Relaxed surfaces of AgZn2GaS4 (I-42m)

Miller indices refer to the conventional cell with roughly a = 5.6 Å, c = 10.7 Å. A slab's termination, or an adsorbate's site, needn't be the most stable one. Unless it was free, the lattice is the bulk crystal's, which may come from another functional.

A (110) slab (3 Ag, 3 Ga, 12 S and 6 Zn atoms), relaxed in r2SCAN with the first 8 atoms held:
24
Lattice="6.6112 0 0 -1.9465 6.3182 0 0 0 24.3635" pbc="T T F"
Ag 0 0 11.127
S 2.364 0.878 11.127
Ga 2.332 3.159 11.127
S 4.522 3.801 11.127
S 1.222 3.979 12.944
Zn 3.306 0 13.09
Zn -0.973 3.159 13.09
S 5.501 0.82 13.237
S 2.272 0.579 7.113
S 4.78 3.977 7.113
Ag 2.609 2.955 7.602
Ga -1.613 6.072 7.686
S 5.488 0.829 8.984
Zn 3.282 0.015 9.119
Zn 5.617 3.178 9.119
S 1.194 4 9.344
S 2.175 0.741 15.005
S 4.596 4.022 15.005
Ga -1.938 6.312 15.077
Ag 2.107 3.326 15.315
Zn -0.62 3.049 16.559
Zn 1.568 6.013 16.559
S 5.558 0.777 16.931
S 1.133 4.045 17.511

A (102) slab (6 Ag, 6 Ga, 24 S and 12 Zn atoms), relaxed in r2SCAN:
48
Lattice="5.5534 0 0 0 15.379 0 0 0 24.2194" pbc="T T F"
S 1.026 5.791 6.84
S 1.612 2.104 7.058
S 1.466 13.215 7.31
S 1.354 9.467 7.387
Ag 0.382 0.08 7.639
Zn 0.322 3.776 7.722
Ga 0.278 7.574 7.83
Zn 0.29 11.436 7.966
Ag 2.528 5.647 8.87
Zn 2.661 1.795 9.049
S 4.158 3.69 9.25
S 3.975 11.451 9.224
Ga 2.696 13.402 9.173
S 4.173 7.611 9.315
Zn 2.762 9.491 9.271
S 4.023 15.252 9.267
S 1.228 1.803 10.993
Ga 5.474 3.662 11.117
S 1.242 5.554 11.137
S 1.462 13.419 11.123
Zn 5.483 15.212 11.119
S 1.43 9.304 11.203
Ag 5.536 11.393 11.231
Zn 5.493 7.495 11.295
Zn 2.717 5.547 12.924
Ag 2.76 1.649 12.988
S 4.207 3.738 13.016
S 4.018 7.488 13.082
Ga 2.697 9.379 13.103
Zn 2.707 13.209 13.101
S 4.239 15.002 13.097
S 4.005 11.239 13.226
Zn 5.539 3.551 14.949
S 1.396 5.431 14.905
S 1.198 1.59 14.995
S 1.381 9.352 14.97
S 1.246 13.169 14.952
Ga 5.472 15.019 15.047
Zn 5.437 11.247 15.17
Ag 5.304 7.395 15.349
Zn 3.067 1.606 16.254
Ga 3.055 5.468 16.389
Zn 3.098 9.266 16.497
Ag 3.159 12.962 16.58
S 4.13 3.575 16.833
S 4.243 15.206 16.91
S 4.389 10.938 17.161
S 3.803 7.251 17.379

A (101) slab (6 Ag, 6 Ga, 24 S and 12 Zn atoms), relaxed in r2SCAN with the first 22 atoms held:
48
Lattice="6.6112 0 0 -1.9465 10.0796 0 0 0 29.1686" pbc="T T F"
S 1.11 3.961 11.439
S 3.443 9.001 11.439
Ag 4.279 1.079 12.123
Ag 0 6.119 12.123
S 1.915 0.529 12.807
S 4.248 5.569 12.807
Zn 0.973 2.609 13.354
Zn 3.306 7.649 13.354
S 5.389 2.209 14.084
S 1.11 7.249 14.084
Ga 4.279 4.139 14.584
Ga 0 9.179 14.584
S 2.089 3.737 15.084
S 4.422 8.776 15.084
Zn 5.252 0.629 15.815
Zn 0.973 5.669 15.815
S 3.057 0.001 16.362
S 5.389 5.041 16.362
Ag 1.946 2.159 17.046
Ag 4.279 7.199 17.046
S 6.194 1.609 17.729
S 1.915 6.649 17.729
S 0.126 4.582 7.839
S 2.127 9.374 7.769
Ag 6.278 0.062 7.893
Zn 3.511 1.149 8.925
Zn -0.961 6.167 8.945
S 3.373 6.079 9.049
S 1.229 1.2 9.211
Ga 0.095 3.216 9.538
Ga 2.376 8.021 9.622
S 4.52 2.712 10.18
S 0.15 7.749 10.19
Zn 3.256 4.631 10.86
Zn -0.997 9.64 10.923
Zn 5.352 3.689 18.303
Zn 0.964 8.709 18.256
S 3.092 3.37 18.935
S -1.242 8.398 19.025
Ga 6.231 0.322 19.624
Ga 1.901 5.238 19.555
S 2.018 10.001 19.958
S -0.222 4.696 20.124
Zn 4.991 6.481 20.19
Zn 2.449 1.663 20.266
Ag 2.277 8.069 21.25
S 0.605 1.218 21.368
S 3.125 5.899 21.371

A (001) slab (3 Ag, 3 Ga, 12 S and 6 Zn atoms), relaxed in r2SCAN:
24
Lattice="5.5534 0 0 0 5.5534 0 0 0 30.3561" pbc="T T F"
Zn 0 2.777 8.341
S 1.652 1.426 8.408
S 3.901 4.128 8.408
Ag 0 0 9.731
Ga 2.777 2.777 9.873
S 4.087 1.484 11.236
S 1.466 4.07 11.236
Zn 2.777 0 12.507
Zn 0 2.777 12.533
S 1.29 1.283 13.799
S 4.263 4.27 13.799
Ga 0 0 15.178
Ag 2.777 2.777 15.178
S 4.263 1.283 16.557
S 1.29 4.27 16.557
Zn 2.777 0 17.849
Zn 0 2.777 17.823
S 1.466 1.484 19.12
S 4.087 4.07 19.12
Ga 2.777 2.777 20.483
Ag 0 0 20.625
S 3.901 1.426 21.948
S 1.652 4.128 21.948
Zn 0 2.777 22.015
